Relaxed structures from a DFT study of an adatom of H on free-standing monolayer GaS

They can include metastable forms and reference structures, such as a clean host or a free molecule. Learned potentials proposed many of the starting structures, and made any amorphous part.

A slab (Ga128HS128, charge -1), relaxed in r2SCAN+rVV10:
257
Lattice="28.617 0 0 -14.3085 24.783 0 0 0 21" pbc="T T F"
S 0 2.045 7.042
S -12.54 23.762 7.044
S 12.538 23.761 7.042
S 3.565 2.059 7.097
S 7.148 2.067 7.075
S 10.729 2.065 7.075
S 14.309 2.065 7.073
S 17.888 2.064 7.075
S 21.469 2.067 7.077
S 25.052 2.059 7.099
S -1.792 5.162 7.094
S 1.792 5.162 7.093
S 5.364 5.158 7.076
S 8.941 5.162 7.075
S 12.519 5.163 7.073
S 16.098 5.163 7.073
S 19.676 5.162 7.075
S 23.253 5.157 7.078
S -3.577 8.263 7.072
S 0 8.264 7.072
S 3.577 8.263 7.072
S 7.152 8.259 7.075
S 10.731 8.261 7.073
S 14.309 8.261 7.073
S 17.887 8.261 7.073
S 21.465 8.259 7.074
S -5.366 11.36 7.073
S -1.789 11.36 7.074
S 1.789 11.36 7.074
S 5.366 11.36 7.073
S 8.942 11.359 7.073
S 12.52 11.36 7.073
S 16.097 11.36 7.073
S 19.675 11.359 7.074
S -7.153 14.456 7.073
S -3.577 14.457 7.073
S 0 14.457 7.073
S 3.577 14.457 7.073
S 7.153 14.457 7.073
S 10.732 14.46 7.075
S 14.309 14.458 7.075
S 17.885 14.459 7.077
S -8.941 17.553 7.07
S -5.365 17.554 7.075
S -1.788 17.554 7.073
S 1.788 17.554 7.073
S 5.365 17.554 7.074
S 8.941 17.553 7.071
S 12.524 17.559 7.075
S 16.093 17.559 7.075
S -10.735 20.651 7.088
S -7.151 20.651 7.07
S -3.576 20.652 7.074
S 0 20.652 7.073
S 3.576 20.652 7.074
S 7.152 20.651 7.071
S 10.734 20.651 7.091
S 14.308 20.667 7.096
S -5.363 23.749 7.07
S -1.788 23.75 7.073
S 1.788 23.75 7.073
S 5.364 23.749 7.071
S -8.943 23.754 7.089
S 8.942 23.754 7.091
Ga 7.147 -0.002 8.147
Ga 14.309 -0.002 8.147
Ga 21.469 -0.002 8.149
Ga -1.72 3.056 8.133
Ga 1.72 3.055 8.133
Ga 8.932 3.094 8.148
Ga 12.517 3.095 8.146
Ga 16.1 3.095 8.147
Ga 19.685 3.093 8.149
Ga 3.573 6.191 8.15
Ga 7.145 6.188 8.148
Ga 10.727 6.193 8.147
Ga 14.309 6.194 8.146
Ga 17.89 6.193 8.147
Ga 21.472 6.188 8.149
Ga -5.361 9.291 8.147
Ga -1.786 9.288 8.148
Ga 1.787 9.288 8.148
Ga 5.36 9.291 8.147
Ga 8.939 9.292 8.146
Ga 12.519 9.294 8.146
Ga 16.099 9.294 8.146
Ga 19.678 9.292 8.147
Ga -7.153 12.392 8.147
Ga -3.576 12.391 8.147
Ga 0 12.39 8.147
Ga 3.576 12.391 8.147
Ga 7.153 12.392 8.147
Ga 10.731 12.396 8.147
Ga 14.309 12.396 8.147
Ga 17.886 12.396 8.147
Ga -8.941 15.496 8.147
Ga -5.366 15.491 8.147
Ga -1.789 15.489 8.147
Ga 1.789 15.489 8.147
Ga 5.366 15.491 8.147
Ga 8.942 15.495 8.147
Ga 12.522 15.501 8.148
Ga 16.095 15.501 8.148
Ga -10.734 18.594 8.147
Ga -7.158 18.592 8.146
Ga -3.578 18.588 8.147
Ga 0 18.587 8.147
Ga 3.578 18.588 8.147
Ga 7.158 18.592 8.147
Ga 10.733 18.594 8.148
Ga -8.949 21.688 8.146
Ga -5.371 21.686 8.146
Ga -1.79 21.685 8.147
Ga 1.79 21.685 8.147
Ga 5.371 21.686 8.147
Ga 8.948 21.688 8.149
Ga -12.523 21.765 8.131
Ga 12.523 21.766 8.131
Ga -10.801 24.746 8.131
Ga 10.801 24.745 8.132
Ga -3.582 24.779 8.146
Ga 3.582 24.78 8.147
Ga 5.343 3.085 8.153
Ga 23.273 3.085 8.155
Ga -3.573 6.191 8.151
Ga 0 6.19 8.151
Ga 14.308 18.614 8.151
Ga -0.003 0.001 8.617
Ga 3.534 0.007 10.577
Ga 7.153 -0.002 10.58
Ga 14.309 -0.002 10.584
Ga 21.464 -0.002 10.582
Ga 25.083 0.006 10.577
Ga 1.772 3.057 10.579
Ga 5.358 3.094 10.589
Ga 8.935 3.095 10.585
Ga 12.518 3.096 10.583
Ga 16.099 3.096 10.584
Ga 19.682 3.095 10.586
Ga 23.258 3.094 10.591
Ga 26.845 3.058 10.579
Ga -3.575 6.195 10.584
Ga 0 6.189 10.586
Ga 3.576 6.195 10.583
Ga 7.148 6.191 10.585
Ga 10.728 6.194 10.584
Ga 14.309 6.194 10.583
Ga 17.889 6.194 10.584
Ga 21.469 6.191 10.587
Ga -5.362 9.292 10.584
Ga -1.786 9.289 10.586
Ga 1.786 9.288 10.586
Ga 5.361 9.293 10.584
Ga 8.94 9.293 10.583
Ga 12.519 9.294 10.583
Ga 16.098 9.294 10.583
Ga 19.677 9.293 10.584
Ga -7.153 12.392 10.584
Ga -3.576 12.391 10.584
Ga 0 12.39 10.584
Ga 3.576 12.391 10.584
Ga 7.153 12.392 10.584
Ga 10.731 12.395 10.584
Ga 14.308 12.395 10.584
Ga 17.886 12.395 10.584
Ga -8.94 15.494 10.584
Ga -5.366 15.491 10.584
Ga -1.788 15.489 10.584
Ga 1.788 15.489 10.584
Ga 5.366 15.491 10.584
Ga 8.941 15.494 10.584
Ga 12.521 15.497 10.585
Ga 16.096 15.498 10.585
Ga -10.731 18.589 10.58
Ga -7.158 18.592 10.584
Ga -3.578 18.588 10.584
Ga 0 18.587 10.584
Ga 3.578 18.588 10.584
Ga 7.158 18.592 10.586
Ga 10.731 18.589 10.581
Ga 14.308 18.596 10.587
Ga -8.951 21.69 10.582
Ga -5.372 21.686 10.584
Ga -1.79 21.685 10.584
Ga 1.79 21.685 10.584
Ga 5.372 21.685 10.585
Ga 8.95 21.689 10.584
Ga 12.547 21.721 10.578
Ga 16.07 21.72 10.577
Ga -3.58 24.779 10.584
Ga 3.58 24.78 10.584
S -1.798 5.164 11.643
S 1.798 5.164 11.643
S -10.736 20.644 11.641
S 10.736 20.643 11.641
S -8.937 23.758 11.641
S 8.938 23.758 11.642
S 3.577 2.066 11.669
S 7.156 2.065 11.662
S 10.731 2.064 11.657
S 14.308 2.065 11.657
S 17.886 2.064 11.657
S 21.461 2.064 11.665
S 25.041 2.065 11.669
S 5.367 5.164 11.664
S 8.944 5.164 11.659
S 12.52 5.163 11.657
S 16.097 5.163 11.657
S 19.673 5.164 11.659
S 23.251 5.165 11.666
S -3.578 8.266 11.662
S 0 8.263 11.664
S 3.578 8.266 11.662
S 7.154 8.262 11.657
S 10.731 8.261 11.657
S 14.308 8.261 11.656
S 17.886 8.261 11.657
S 21.463 8.262 11.658
S -5.366 11.361 11.658
S -1.789 11.36 11.658
S 1.788 11.36 11.658
S 5.366 11.361 11.658
S 8.942 11.359 11.657
S 12.52 11.359 11.657
S 16.097 11.359 11.657
S 19.675 11.359 11.657
S -7.153 14.456 11.658
S -3.576 14.457 11.658
S 0 14.457 11.658
S 3.576 14.457 11.658
S 7.153 14.456 11.658
S 10.73 14.457 11.657
S 14.309 14.456 11.659
S 17.887 14.458 11.657
S -8.94 17.552 11.66
S -5.365 17.554 11.657
S -1.788 17.554 11.658
S 1.788 17.554 11.658
S 5.365 17.554 11.658
S 8.94 17.551 11.661
S 12.519 17.554 11.662
S 16.098 17.554 11.662
S -7.154 20.652 11.66
S -3.576 20.652 11.657
S 0 20.652 11.658
S 3.576 20.652 11.658
S 7.153 20.652 11.662
S 14.308 20.652 11.668
S -5.361 23.749 11.66
S -1.787 23.75 11.658
S 1.787 23.75 11.658
S 5.361 23.749 11.661
S -0.001 2.245 11.838
S -12.365 23.662 11.834
S 12.364 23.663 11.837
Ga -0.001 0.001 12.412
H -14.307 24.78 13.958
